Relaxed surfaces of Gd3MoO7 (P212121)

Miller indices refer to the conventional cell with roughly a = 7.5 Å, b = 7.5 Å, c = 10.6 Å. A slab's termination, or an adsorbate's site, needn't be the most stable one. Unless it was free, the lattice is the bulk crystal's, which may come from another functional.

A (101) slab (24 Gd, 8 Mo and 56 O atoms), relaxed in r2SCAN+U with the first 44 atoms held:
88
Lattice="7.4731 0 0 0 12.9532 0 0 0 27.6912" pbc="T T F"
O 5.634 2.583 10.25
O 5.575 8.942 10.167
O 0.291 10.61 10.177
O 3.495 10.526 10.293
O 3.457 3.999 10.421
Gd 1.895 12.224 10.546
O 4.136 0.326 10.611
Mo 0 2.16 10.733
Mo 3.736 8.627 10.726
Mo 3.737 2.116 10.774
Gd 1.91 5.801 10.752
Mo 0 8.602 10.781
Gd 5.647 11.428 10.755
O 0.4 3.95 10.896
Gd 5.631 5.005 10.961
O 7.194 0.277 11.087
O 7.232 6.703 11.214
O 1.898 1.693 11.257
O 4.028 6.619 11.33
O 1.839 8.287 11.34
O 7.073 9.35 12.416
O 4.016 8.917 12.62
O 3.978 2.337 12.71
O 7.182 2.255 12.827
O 1.881 11.935 12.758
O 1.999 5.309 12.995
O 5.475 11.78 13.002
O 5.592 5.13 13.222
Gd 1.826 3.072 13.407
Gd 1.842 9.761 13.39
Gd 7.373 0.088 13.542
Gd 3.837 6.663 13.612
Gd 0.1 6.236 14.006
Gd 3.636 12.811 14.076
Gd 5.578 3.138 14.228
Gd 5.563 9.827 14.21
O 1.856 7.77 14.396
O 1.738 1.119 14.615
O 5.735 7.59 14.623
O 3.445 10.644 14.79
O 5.617 0.964 14.859
O 0.241 10.562 14.908
O 0.279 3.982 14.998
O 3.337 3.549 15.201
O 3.905 0.091 6.769
O 1.835 3.361 6.768
O 7.274 6.531 6.783
O 1.97 9.644 6.958
O 5.562 3.171 7.066
O 5.546 9.557 7.133
Gd 2.025 1.198 7.277
Gd 1.676 7.505 7.362
Gd 7.41 4.374 7.519
Gd 3.793 10.97 7.572
Gd 0.087 10.574 7.928
Gd 3.654 4.119 7.994
Gd 5.448 1.186 8.07
Gd 5.723 7.593 8.059
O 1.691 12.162 8.279
O 1.879 5.559 8.51
O 5.798 11.943 8.558
O 3.431 2.018 8.717
O 5.491 5.438 8.749
O 0.247 1.864 8.804
O 0.272 8.313 8.875
O 3.403 7.937 9.042
O 5.48 4.632 16.132
O 5.652 11.164 16.176
O 0.321 6.335 16.259
O 3.419 12.827 16.415
Gd 1.95 7.84 16.675
Gd 1.77 1.44 16.789
O 4.115 8.805 16.799
Mo 0.052 10.699 16.769
Mo 3.687 4.142 16.898
Mo 7.397 4.261 16.949
Gd 5.685 7.067 16.867
Mo 3.785 10.751 16.924
Gd 5.535 0.614 17.031
O 7.089 2.315 17.114
O 3.47 6.052 17.086
O 1.917 10.149 17.156
O 7.109 8.973 17.279
O 0.24 12.462 17.325
O 1.781 3.761 17.393
O 4.113 2.511 17.621
O 6.749 5.184 18.297
O 4.318 11.401 18.427

A (101) slab (24 Gd, 8 Mo and 56 O atoms), relaxed in r2SCAN+U with the first 22 atoms held:
88
Lattice="7.4731 0 0 0 12.9532 0 0 0 27.6912" pbc="T T F"
O 3.905 0.091 6.767
O 1.835 3.361 6.766
O 7.274 6.531 6.782
O 1.97 9.644 6.956
O 5.562 3.171 7.064
O 5.546 9.557 7.131
Gd 2.025 1.198 7.275
Gd 1.676 7.505 7.36
Gd 7.41 4.374 7.517
Gd 3.793 10.97 7.57
Gd 0.087 10.574 7.926
Gd 3.654 4.119 7.992
Gd 5.448 1.186 8.068
Gd 5.723 7.593 8.058
O 1.691 12.162 8.277
O 1.879 5.559 8.508
O 5.798 11.943 8.556
O 3.431 2.018 8.716
O 5.491 5.438 8.747
O 0.247 1.864 8.802
O 0.272 8.313 8.873
O 3.403 7.937 9.04
O 3.468 10.565 10.174
O 5.602 2.608 10.269
O 5.596 9.044 10.298
O 0.285 10.524 10.335
O 3.426 4.01 10.485
Gd 1.865 12.273 10.548
O 4.082 0.349 10.642
Mo 7.461 2.195 10.693
O 0.366 4.015 10.732
Gd 1.91 5.87 10.701
Mo 3.723 8.662 10.701
Gd 5.59 11.489 10.747
Mo 3.722 2.146 10.87
Gd 5.608 5.019 10.9
Mo 7.454 8.632 10.896
O 7.172 6.812 10.998
O 7.193 0.289 11.095
O 1.867 1.747 11.288
O 4.007 6.664 11.314
O 1.863 8.359 11.38
O 4.041 8.977 12.612
O 7.226 9.106 12.743
O 3.94 2.356 12.781
O 7.152 2.353 12.773
O 1.907 11.969 12.773
O 1.847 5.501 12.914
O 5.498 11.802 12.998
O 5.669 5.25 13.135
Gd 1.741 3.26 13.429
Gd 7.352 0.156 13.489
Gd 1.934 9.78 13.467
Gd 3.842 6.597 13.574
Gd 0.075 6.351 14.136
Gd 3.633 12.899 14.106
Gd 5.579 9.858 14.214
Gd 5.629 3.275 14.267
O 1.665 1.307 14.676
O 2.047 7.823 14.685
O 5.578 7.572 14.832
O 5.634 1.011 14.872
O 0.224 4.187 14.907
O 3.385 4.24 14.863
O 3.504 10.699 14.881
O 0.33 10.826 14.858
O 5.5 4.749 16.167
O 5.686 11.213 16.163
O 0.309 6.414 16.393
O 3.396 12.898 16.383
Mo 3.614 4.338 16.72
Mo 0.096 10.836 16.724
Gd 1.731 1.472 16.829
Gd 1.969 7.953 16.84
Gd 5.505 0.696 17.018
Mo 7.357 4.368 16.988
Gd 5.668 7.2 16.986
Mo 3.822 10.85 16.964
O 7.044 2.425 17.064
O 4.127 8.908 17.068
O 4.019 2.592 17.208
O 1.763 3.812 17.221
O 7.173 9.078 17.195
O 1.947 10.296 17.194
O 3.479 6.099 17.309
O 0.225 12.566 17.372
O 6.785 5.155 18.423
O 4.396 11.64 18.401

A (101) slab with CO added as an adsorbate (1 C, 24 Gd, 8 Mo and 57 O atoms), relaxed in r2SCAN+U with the first 23 atoms held:
90
Lattice="7.4731 0 0 0 12.9532 0 0 0 27.6912" pbc="T T F"
O 4.318 11.401 6.766
O 6.749 5.184 6.896
O 4.113 2.511 7.572
O 1.781 3.761 7.8
O 7.109 8.973 7.914
O 0.24 12.462 7.868
O 1.917 10.149 8.037
O 7.089 2.315 8.079
O 3.47 6.052 8.107
Gd 5.535 0.614 8.162
Mo 7.397 4.261 8.244
Mo 3.687 4.142 8.295
Gd 5.685 7.067 8.326
Mo 3.785 10.751 8.269
Gd 1.77 1.44 8.404
O 4.115 8.805 8.394
Mo 0.052 10.699 8.424
Gd 1.95 7.84 8.518
O 3.419 12.827 8.778
O 0.321 6.335 8.934
O 5.652 11.164 9.017
O 5.48 4.632 9.061
O 3.337 3.549 9.992
O 5.637 0.976 10.313
O 0.236 4.054 10.27
O 0.293 10.634 10.303
O 3.467 10.65 10.371
O 1.602 1.151 10.538
O 5.634 7.457 10.493
O 2.015 7.712 10.676
Gd 5.548 9.759 10.949
Gd 5.594 3.204 10.951
Gd 3.634 12.803 11.084
Gd 0.091 6.245 11.157
Gd 7.338 0.035 11.696
Gd 1.798 3.108 11.716
Gd 3.863 6.658 11.778
Gd 1.918 9.721 11.781
O 5.603 5.147 12.121
O 5.483 11.704 12.136
O 1.926 5.313 12.311
O 3.944 2.283 12.407
O 1.884 11.899 12.401
O 7.211 9.001 12.487
O 7.162 2.37 12.561
O 4.036 8.892 12.615
O 1.842 1.743 13.866
O 1.871 8.214 13.873
O 7.18 0.112 13.99
O 3.995 6.608 14.027
Mo 3.717 2.049 14.314
O 7.167 6.71 14.283
Mo 7.452 8.547 14.314
O 4.047 0.244 14.449
Gd 5.596 4.923 14.386
Gd 5.584 11.391 14.387
Mo 7.454 2.083 14.52
Gd 1.876 5.695 14.565
Mo 3.705 8.575 14.579
Gd 1.817 12.213 14.625
O 3.414 3.912 14.765
O 0.307 10.409 14.822
O 5.58 2.51 14.866
O 5.6 8.96 14.905
O 0.256 4.024 14.956
O 3.441 10.502 14.999
O 0.255 1.546 16.245
O 3.478 8.035 16.309
O 3.401 1.857 16.417
O 0.289 8.292 16.401
O 5.364 5.371 16.551
O 5.815 11.836 16.554
O 2.049 5.559 16.797
O 1.658 12.038 16.861
Gd 5.399 1.016 17.114
Gd 5.784 7.513 17.148
Gd 3.636 3.968 17.219
Gd 0.069 10.446 17.231
Gd 7.431 4.322 17.505
Gd 3.757 10.794 17.547
Gd 2.015 1.012 17.916
Gd 1.673 7.479 17.893
O 5.631 3.015 18.051
O 5.56 9.489 18.062
O 1.757 3.183 18.326
O 1.941 9.626 18.316
O 7.291 6.401 18.391
O 3.899 12.902 18.395
C 6.948 1.3 19.613
O 6.761 1.647 20.67

A (101) slab with CO added as an adsorbate (1 C, 24 Gd, 8 Mo and 57 O atoms), relaxed in r2SCAN+U with the first 22 atoms held:
90
Lattice="7.4731 0 0 0 12.9532 0 0 0 27.6912" pbc="T T F"
O 3.905 0.091 6.767
O 1.835 3.361 6.766
O 7.274 6.531 6.782
O 1.97 9.644 6.956
O 5.562 3.171 7.064
O 5.546 9.557 7.131
Gd 2.025 1.198 7.275
Gd 1.676 7.505 7.36
Gd 7.41 4.374 7.517
Gd 3.793 10.97 7.57
Gd 0.087 10.574 7.926
Gd 3.654 4.119 7.992
Gd 5.448 1.186 8.068
Gd 5.723 7.593 8.058
O 1.691 12.162 8.277
O 1.879 5.559 8.508
O 5.798 11.943 8.556
O 3.431 2.018 8.716
O 5.491 5.438 8.747
O 0.247 1.864 8.802
O 0.272 8.313 8.873
O 3.403 7.937 9.04
O 3.469 10.567 10.169
O 5.603 2.608 10.269
O 5.597 9.043 10.294
O 0.285 10.522 10.336
O 3.427 4.011 10.484
Gd 1.866 12.274 10.549
O 4.083 0.349 10.642
Mo 7.462 2.197 10.693
O 0.367 4.016 10.73
Gd 1.911 5.873 10.7
Mo 3.725 8.664 10.7
Gd 5.59 11.491 10.747
Mo 3.722 2.148 10.869
Gd 5.609 5.023 10.902
Mo 7.455 8.634 10.896
O 7.172 6.813 11.001
O 7.194 0.289 11.096
O 1.868 1.747 11.287
O 4.007 6.667 11.317
O 1.862 8.361 11.378
O 4.042 8.984 12.609
O 7.225 9.099 12.745
O 3.94 2.358 12.78
O 7.154 2.355 12.773
O 1.909 11.968 12.774
O 1.849 5.495 12.91
O 5.498 11.804 12.999
O 5.67 5.25 13.137
Gd 1.743 3.26 13.429
Gd 7.353 0.155 13.488
Gd 1.934 9.773 13.473
Gd 3.837 6.599 13.576
Gd 0.081 6.36 14.131
Gd 3.633 12.895 14.106
Gd 5.579 9.859 14.213
Gd 5.631 3.277 14.264
O 1.666 1.307 14.678
O 2.047 7.815 14.675
O 5.573 7.574 14.832
O 5.636 1.012 14.873
O 0.23 4.188 14.913
O 3.385 4.239 14.868
O 3.505 10.697 14.886
O 0.328 10.829 14.857
O 5.503 4.738 16.172
O 5.684 11.217 16.165
O 0.305 6.417 16.381
O 3.396 12.897 16.384
Mo 3.617 4.333 16.725
Mo 0.094 10.84 16.724
Gd 1.733 1.472 16.829
Gd 1.96 7.96 16.863
Gd 5.505 0.696 17.017
Mo 7.36 4.37 16.983
Gd 5.671 7.201 16.981
Mo 3.821 10.85 16.968
O 7.044 2.432 17.069
O 4.123 8.908 17.079
O 4.017 2.585 17.215
O 1.765 3.814 17.232
O 7.166 9.084 17.193
O 1.944 10.303 17.197
O 3.495 6.087 17.327
O 0.224 12.572 17.371
O 6.808 5.179 18.422
O 4.396 11.64 18.404
C 1.571 6.947 19.503
O 1.611 6.419 20.493

A (101) slab with CO added as an adsorbate (1 C, 24 Gd, 8 Mo and 57 O atoms), relaxed in r2SCAN+U with the first 23 atoms held:
90
Lattice="7.4731 0 0 0 12.9532 0 0 0 27.6912" pbc="T T F"
O 4.318 11.401 6.766
O 6.749 5.184 6.896
O 4.113 2.511 7.572
O 1.781 3.761 7.8
O 7.109 8.973 7.914
O 0.24 12.462 7.868
O 1.917 10.149 8.037
O 7.089 2.315 8.079
O 3.47 6.052 8.107
Gd 5.535 0.614 8.162
Mo 7.397 4.261 8.244
Mo 3.687 4.142 8.295
Gd 5.685 7.067 8.326
Mo 3.785 10.751 8.269
Gd 1.77 1.44 8.404
O 4.115 8.805 8.394
Mo 0.052 10.699 8.424
Gd 1.95 7.84 8.518
O 3.419 12.827 8.778
O 0.321 6.335 8.934
O 5.652 11.164 9.017
O 5.48 4.632 9.061
O 3.337 3.549 9.992
O 5.64 0.974 10.311
O 0.236 4.052 10.269
O 0.293 10.638 10.304
O 3.467 10.651 10.37
O 1.599 1.151 10.537
O 5.642 7.464 10.496
O 2.009 7.716 10.678
Gd 5.594 3.2 10.948
Gd 5.548 9.766 10.954
Gd 3.634 12.806 11.084
Gd 0.092 6.237 11.156
Gd 7.339 0.035 11.698
Gd 1.797 3.106 11.714
Gd 3.864 6.66 11.773
Gd 1.917 9.725 11.782
O 5.599 5.143 12.113
O 5.477 11.713 12.14
O 1.931 5.311 12.302
O 3.942 2.263 12.396
O 1.887 11.902 12.406
O 7.203 9.053 12.514
O 7.163 2.367 12.559
O 4.038 8.898 12.613
O 1.843 1.738 13.864
O 1.871 8.221 13.868
O 7.182 0.113 13.995
O 3.998 6.61 14.017
O 7.177 6.709 14.246
Mo 3.717 2.055 14.304
Mo 7.45 8.545 14.323
Gd 5.604 4.927 14.378
Gd 5.594 11.39 14.391
O 4.056 0.252 14.481
Mo 7.458 2.086 14.521
Gd 1.878 5.698 14.558
Mo 3.707 8.578 14.574
Gd 1.817 12.21 14.63
O 3.42 3.914 14.748
O 0.312 10.417 14.843
O 5.584 2.514 14.853
O 0.263 4.021 14.941
O 5.601 8.96 14.914
O 3.448 10.509 15.006
O 0.246 1.557 16.256
O 3.467 8.029 16.293
O 3.388 1.88 16.409
O 0.279 8.276 16.402
O 5.377 5.38 16.536
O 5.822 11.831 16.566
O 2.04 5.557 16.783
O 1.647 12.045 16.875
Gd 5.378 1.033 17.071
Gd 3.644 3.985 17.223
Gd 5.76 7.498 17.181
Gd 0.076 10.435 17.225
Gd 7.427 4.309 17.521
Gd 3.751 10.814 17.532
Gd 2.033 1.035 17.907
Gd 1.688 7.463 17.895
O 5.626 3.006 18.011
O 5.557 9.503 18.099
O 1.774 3.194 18.327
O 1.959 9.62 18.312
O 7.29 6.397 18.409
O 3.894 12.913 18.37
C 4.327 7.754 19.622
O 4.404 8.116 20.688

A (101) slab with CO added as an adsorbate (1 C, 24 Gd, 8 Mo and 57 O atoms), relaxed in r2SCAN+U with the first 23 atoms held:
90
Lattice="7.4731 0 0 0 12.9532 0 0 0 27.6912" pbc="T T F"
O 4.318 11.401 6.766
O 6.749 5.184 6.896
O 4.113 2.511 7.572
O 1.781 3.761 7.8
O 7.109 8.973 7.914
O 0.24 12.462 7.868
O 1.917 10.149 8.037
O 7.089 2.315 8.079
O 3.47 6.052 8.107
Gd 5.535 0.614 8.162
Mo 7.397 4.261 8.244
Mo 3.687 4.142 8.295
Gd 5.685 7.067 8.326
Mo 3.785 10.751 8.269
Gd 1.77 1.44 8.404
O 4.115 8.805 8.394
Mo 0.052 10.699 8.424
Gd 1.95 7.84 8.518
O 3.419 12.827 8.778
O 0.321 6.335 8.934
O 5.652 11.164 9.017
O 5.48 4.632 9.061
O 3.337 3.549 9.992
O 5.637 0.977 10.313
O 0.236 4.054 10.27
O 0.293 10.634 10.303
O 3.467 10.65 10.37
O 1.602 1.152 10.538
O 5.635 7.458 10.493
O 2.014 7.713 10.676
Gd 5.548 9.76 10.949
Gd 5.594 3.204 10.951
Gd 3.634 12.803 11.085
Gd 0.091 6.243 11.156
Gd 7.338 0.035 11.695
Gd 1.797 3.108 11.717
Gd 3.863 6.658 11.778
Gd 1.917 9.722 11.78
O 5.603 5.147 12.121
O 5.482 11.704 12.134
O 1.925 5.313 12.31
O 3.943 2.285 12.406
O 1.883 11.899 12.399
O 7.209 9.009 12.49
O 7.161 2.371 12.56
O 4.036 8.892 12.614
O 1.841 1.743 13.864
O 1.869 8.214 13.871
O 7.179 0.113 13.989
O 3.995 6.607 14.026
Mo 3.717 2.047 14.313
O 7.167 6.71 14.284
Mo 7.451 8.546 14.314
O 4.045 0.242 14.442
Gd 5.595 4.922 14.386
Gd 5.583 11.39 14.385
Mo 7.454 2.084 14.52
Gd 1.875 5.693 14.565
Mo 3.703 8.574 14.577
Gd 1.815 12.211 14.624
O 3.412 3.912 14.764
O 0.305 10.411 14.823
O 5.58 2.509 14.865
O 5.599 8.96 14.905
O 0.255 4.023 14.956
O 3.441 10.502 14.997
O 0.253 1.547 16.245
O 3.477 8.034 16.307
O 3.402 1.854 16.415
O 0.288 8.293 16.399
O 5.363 5.372 16.549
O 5.81 11.837 16.551
O 2.047 5.56 16.797
O 1.657 12.039 16.859
Gd 5.403 1.015 17.116
Gd 5.783 7.514 17.147
Gd 3.633 3.968 17.216
Gd 0.067 10.447 17.229
Gd 7.429 4.324 17.509
Gd 3.755 10.794 17.546
Gd 2.017 1.012 17.912
Gd 1.671 7.48 17.892
O 5.623 3.02 18.054
O 5.559 9.49 18.06
O 1.754 3.181 18.321
O 1.938 9.628 18.314
O 7.29 6.404 18.391
O 3.897 12.9 18.396
C 6.827 1.247 19.594
O 6.706 1.588 20.662

A (101) slab with H2O added as an adsorbate (24 Gd, 2 H, 8 Mo and 57 O atoms), relaxed in r2SCAN+U with the first 23 atoms held:
91
Lattice="7.4731 0 0 0 12.9532 0 0 0 27.6912" pbc="T T F"
O 4.318 11.401 6.766
O 6.749 5.184 6.896
O 4.113 2.511 7.572
O 1.781 3.761 7.8
O 7.109 8.973 7.914
O 0.24 12.462 7.868
O 1.917 10.149 8.037
O 7.089 2.315 8.079
O 3.47 6.052 8.107
Gd 5.535 0.614 8.162
Mo 7.397 4.261 8.244
Mo 3.687 4.142 8.295
Gd 5.685 7.067 8.326
Mo 3.785 10.751 8.269
Gd 1.77 1.44 8.404
O 4.115 8.805 8.394
Mo 0.052 10.699 8.424
Gd 1.95 7.84 8.518
O 3.419 12.827 8.778
O 0.321 6.335 8.934
O 5.652 11.164 9.017
O 5.48 4.632 9.061
O 3.337 3.549 9.992
O 5.628 0.997 10.325
O 0.236 4.057 10.266
O 0.28 10.58 10.308
O 3.461 10.63 10.376
O 1.61 1.165 10.54
O 5.576 7.429 10.46
O 2.053 7.717 10.665
Gd 5.539 9.718 10.928
Gd 5.601 3.237 10.973
Gd 3.635 12.778 11.072
Gd 0.089 6.322 11.163
Gd 7.335 0.058 11.685
Gd 1.8 3.126 11.715
Gd 3.864 6.645 11.783
Gd 1.874 9.71 11.795
O 5.513 11.662 12.108
O 5.654 5.186 12.17
O 1.912 5.333 12.325
O 1.884 11.923 12.336
O 7.226 8.613 12.383
O 3.95 2.406 12.468
O 7.175 2.389 12.575
O 4.016 8.871 12.591
O 1.852 1.766 13.912
O 1.873 8.13 13.903
O 7.172 0.141 13.977
O 4.019 6.623 14.061
Mo 7.463 8.591 14.309
O 4.047 0.252 14.36
Mo 3.745 2.058 14.361
Gd 5.602 4.955 14.436
O 0.344 10.415 14.388
Gd 5.581 11.411 14.354
Mo 7.454 2.102 14.532
Mo 3.705 8.598 14.535
Gd 1.876 5.713 14.553
Gd 1.822 12.236 14.563
O 7.151 6.754 14.667
O 3.408 3.949 14.833
O 5.597 9.021 14.845
O 5.59 2.567 14.884
O 3.421 10.512 14.881
O 0.273 4.042 15
O 0.224 1.531 16.252
O 3.503 8.144 16.323
O 0.302 8.656 16.442
O 3.506 1.828 16.464
O 5.749 11.801 16.518
O 5.38 5.323 16.656
O 2.045 5.594 16.815
O 1.698 11.961 16.759
Gd 5.835 7.606 17.026
Gd 3.575 3.979 17.179
Gd 5.462 0.854 17.307
Gd 0.065 4.469 17.453
Gd 3.687 10.759 17.522
Gd 7.471 10.673 17.646
Gd 1.692 7.652 17.806
Gd 1.921 0.951 17.912
O 5.523 9.49 18.114
O 1.74 3.179 18.279
O 7.349 6.522 18.3
O 5.64 3.044 18.364
O 3.847 12.829 18.438
O 1.917 9.717 18.505
O 7.291 12.93 18.773
H 5.679 2.949 19.322
H 7.038 12.936 19.701

A (101) slab with H2O added as an adsorbate (24 Gd, 2 H, 8 Mo and 57 O atoms), relaxed in r2SCAN+U with the first 23 atoms held:
91
Lattice="7.4731 0 0 0 12.9532 0 0 0 27.6912" pbc="T T F"
O 4.318 11.401 6.766
O 6.749 5.184 6.896
O 4.113 2.511 7.572
O 1.781 3.761 7.8
O 7.109 8.973 7.914
O 0.24 12.462 7.868
O 1.917 10.149 8.037
O 7.089 2.315 8.079
O 3.47 6.052 8.107
Gd 5.535 0.614 8.162
Mo 7.397 4.261 8.244
Mo 3.687 4.142 8.295
Gd 5.685 7.067 8.326
Mo 3.785 10.751 8.269
Gd 1.77 1.44 8.404
O 4.115 8.805 8.394
Mo 0.052 10.699 8.424
Gd 1.95 7.84 8.518
O 3.419 12.827 8.778
O 0.321 6.335 8.934
O 5.652 11.164 9.017
O 5.48 4.632 9.061
O 3.337 3.549 9.992
O 5.653 0.956 10.303
O 0.236 4.039 10.269
O 0.289 10.643 10.31
O 3.467 10.663 10.378
O 1.599 1.15 10.536
O 5.674 7.515 10.503
O 1.976 7.756 10.685
Gd 5.596 3.179 10.918
Gd 5.542 9.809 10.968
Gd 3.637 12.831 11.088
Gd 0.086 6.22 11.193
Gd 7.342 0.056 11.721
Gd 1.816 3.106 11.712
Gd 3.861 6.685 11.715
Gd 1.922 9.752 11.789
O 5.539 5.125 12.003
O 1.997 5.3 12.223
O 5.466 11.76 12.175
O 3.958 2.196 12.411
O 1.899 11.927 12.422
O 7.172 2.374 12.547
O 4.022 8.941 12.604
O 7.162 9.203 12.632
O 7.251 6.656 13.821
O 1.861 1.745 13.889
O 4.032 6.64 13.938
O 1.881 8.234 13.895
O 7.199 0.168 14.039
Gd 5.664 5 14.232
Mo 3.716 2.133 14.336
Mo 7.469 8.552 14.329
Gd 5.63 11.428 14.438
Mo 0 2.121 14.511
Gd 1.876 5.761 14.46
Mo 3.754 8.593 14.562
Gd 1.842 12.208 14.649
O 4.074 0.336 14.708
O 3.471 3.972 14.674
O 0.284 4.062 14.817
O 5.607 2.559 14.86
O 5.609 8.996 14.905
O 0.322 10.507 14.901
O 3.485 10.527 15.06
O 3.464 7.939 16.229
O 0.239 8.168 16.246
O 0.28 1.741 16.31
O 5.538 5.409 16.411
O 3.341 2.103 16.498
O 5.857 11.9 16.611
O 1.942 5.448 16.675
O 1.641 12.106 16.911
Gd 5.356 1.11 17.001
Gd 0.089 10.413 17.182
Gd 3.798 4.24 17.259
Gd 7.399 4.362 17.327
Gd 5.679 7.447 17.411
Gd 3.795 10.83 17.522
Gd 2.065 1.047 17.875
Gd 1.799 7.374 17.884
O 5.65 3.089 18.001
O 5.589 9.532 18.057
O 1.976 9.568 18.187
O 3.894 0.017 18.341
O 7.346 6.352 18.413
O 1.795 3.288 18.674
O 3.855 6.325 18.681
H 1.742 3.594 19.584
H 4.121 6.246 19.602

A (101) slab (24 Gd, 8 Mo and 56 O atoms), relaxed in r2SCAN+U with the first 23 atoms held:
88
Lattice="7.4731 0 0 0 12.9532 0 0 0 27.6912" pbc="T T F"
O 4.318 11.401 6.766
O 6.749 5.184 6.896
O 4.113 2.511 7.572
O 1.781 3.761 7.8
O 7.109 8.973 7.914
O 0.24 12.462 7.868
O 1.917 10.149 8.037
O 7.089 2.315 8.079
O 3.47 6.052 8.107
Gd 5.535 0.614 8.162
Mo 7.397 4.261 8.244
Mo 3.687 4.142 8.295
Gd 5.685 7.067 8.326
Mo 3.785 10.751 8.269
Gd 1.77 1.44 8.404
O 4.115 8.805 8.394
Mo 0.052 10.699 8.424
Gd 1.95 7.84 8.518
O 3.419 12.827 8.778
O 0.321 6.335 8.934
O 5.652 11.164 9.017
O 5.48 4.632 9.061
O 3.337 3.549 9.992
O 5.638 0.976 10.31
O 0.236 4.053 10.27
O 0.293 10.633 10.303
O 3.467 10.651 10.371
O 1.6 1.151 10.537
O 5.644 7.466 10.499
O 2.007 7.717 10.679
Gd 5.592 3.201 10.951
Gd 5.547 9.769 10.953
Gd 3.634 12.808 11.087
Gd 0.093 6.231 11.154
Gd 7.338 0.039 11.702
Gd 1.796 3.105 11.717
Gd 3.863 6.661 11.779
Gd 1.92 9.728 11.782
O 5.598 5.145 12.116
O 5.476 11.715 12.138
O 1.929 5.311 12.302
O 3.94 2.264 12.395
O 1.885 11.903 12.405
O 7.201 9.068 12.52
O 7.161 2.368 12.559
O 4.039 8.898 12.618
O 1.84 1.739 13.864
O 1.87 8.213 13.865
O 7.181 0.113 13.997
O 3.994 6.608 14.023
Mo 3.715 2.047 14.304
O 7.175 6.705 14.259
Mo 7.45 8.544 14.314
Gd 5.6 4.923 14.384
Gd 5.593 11.386 14.392
O 4.055 0.246 14.467
Mo 7.456 2.082 14.525
Gd 1.875 5.691 14.563
Mo 3.702 8.572 14.58
Gd 1.815 12.204 14.635
O 3.416 3.909 14.75
O 0.309 10.419 14.845
O 5.58 2.512 14.854
O 0.259 4.02 14.949
O 5.601 8.954 14.911
O 3.445 10.502 15.007
O 0.239 1.558 16.26
O 3.478 8.034 16.307
O 3.385 1.865 16.406
O 0.286 8.279 16.392
O 5.366 5.38 16.541
O 5.816 11.837 16.56
O 2.051 5.565 16.789
O 1.64 12.053 16.875
Gd 5.375 1.027 17.08
Gd 3.639 3.975 17.215
Gd 5.783 7.51 17.155
Gd 0.069 10.442 17.226
Gd 7.42 4.304 17.523
Gd 3.76 10.792 17.547
Gd 2.035 1.025 17.914
Gd 1.668 7.471 17.892
O 5.621 3.006 18.014
O 5.558 9.489 18.064
O 1.769 3.189 18.322
O 1.943 9.622 18.307
O 7.288 6.395 18.397
O 3.896 12.904 18.38

A (101) slab with H added as an adsorbate (24 Gd, 1 H, 8 Mo and 56 O atoms, net moment 1 μB), relaxed in r2SCAN+U with the first 22 atoms held:
89
Lattice="7.4731 0 0 0 12.9532 0 0 0 27.6912" pbc="T T F"
O 3.905 0.091 6.767
O 1.835 3.361 6.766
O 7.274 6.531 6.782
O 1.97 9.644 6.956
O 5.562 3.171 7.064
O 5.546 9.557 7.131
Gd 2.025 1.198 7.275
Gd 1.676 7.505 7.36
Gd 7.41 4.374 7.517
Gd 3.793 10.97 7.57
Gd 0.087 10.574 7.926
Gd 3.654 4.119 7.992
Gd 5.448 1.186 8.068
Gd 5.723 7.593 8.058
O 1.691 12.162 8.277
O 1.879 5.559 8.508
O 5.798 11.943 8.556
O 3.431 2.018 8.716
O 5.491 5.438 8.747
O 0.247 1.864 8.802
O 0.272 8.313 8.873
O 3.403 7.937 9.04
O 3.468 10.57 10.166
O 5.601 2.609 10.264
O 5.597 9.047 10.293
O 0.286 10.521 10.35
O 3.426 4.013 10.483
Gd 1.865 12.278 10.549
O 4.082 0.351 10.646
Mo 7.458 2.2 10.695
O 0.367 4.018 10.72
Gd 1.912 5.878 10.697
Mo 3.725 8.666 10.701
Gd 5.588 11.492 10.748
Mo 3.722 2.15 10.868
Gd 5.608 5.022 10.902
Mo 7.454 8.632 10.896
O 7.168 6.813 10.999
O 7.193 0.293 11.097
O 1.868 1.752 11.291
O 4.008 6.667 11.32
O 1.862 8.363 11.371
O 4.04 8.992 12.601
O 3.944 2.368 12.778
O 7.146 2.365 12.774
O 7.229 9.059 12.761
O 1.908 11.973 12.773
O 1.836 5.502 12.905
O 5.504 11.802 12.997
O 5.672 5.245 13.138
Gd 1.753 3.26 13.413
Gd 7.351 0.167 13.491
Gd 1.931 9.783 13.463
Gd 3.835 6.584 13.581
Gd 0.066 6.389 14.117
Gd 3.634 12.89 14.107
Gd 5.577 9.852 14.215
Gd 5.603 3.284 14.279
O 1.671 1.316 14.678
O 2.041 7.82 14.669
O 5.565 7.575 14.817
O 5.638 1.014 14.87
O 0.243 4.183 14.898
O 3.375 4.253 14.856
O 3.5 10.693 14.878
O 0.325 10.817 14.856
O 5.466 4.807 16.191
O 5.68 11.207 16.167
O 0.293 6.414 16.378
O 3.4 12.886 16.379
Mo 3.58 4.339 16.727
Mo 0.091 10.826 16.726
Gd 1.752 1.463 16.836
Gd 1.953 7.952 16.822
Mo 7.356 4.326 16.865
Gd 5.508 0.687 17.015
Gd 5.637 7.172 16.985
Mo 3.819 10.842 16.968
O 7.054 2.41 17.077
O 4.114 8.903 17.067
O 4.052 2.583 17.162
O 7.169 9.072 17.206
O 1.943 10.293 17.193
O 1.797 3.765 17.286
O 3.426 6.104 17.316
O 0.224 12.556 17.375
O 4.385 11.631 18.409
O 6.627 5.316 18.512
H 7.31 5.547 19.15
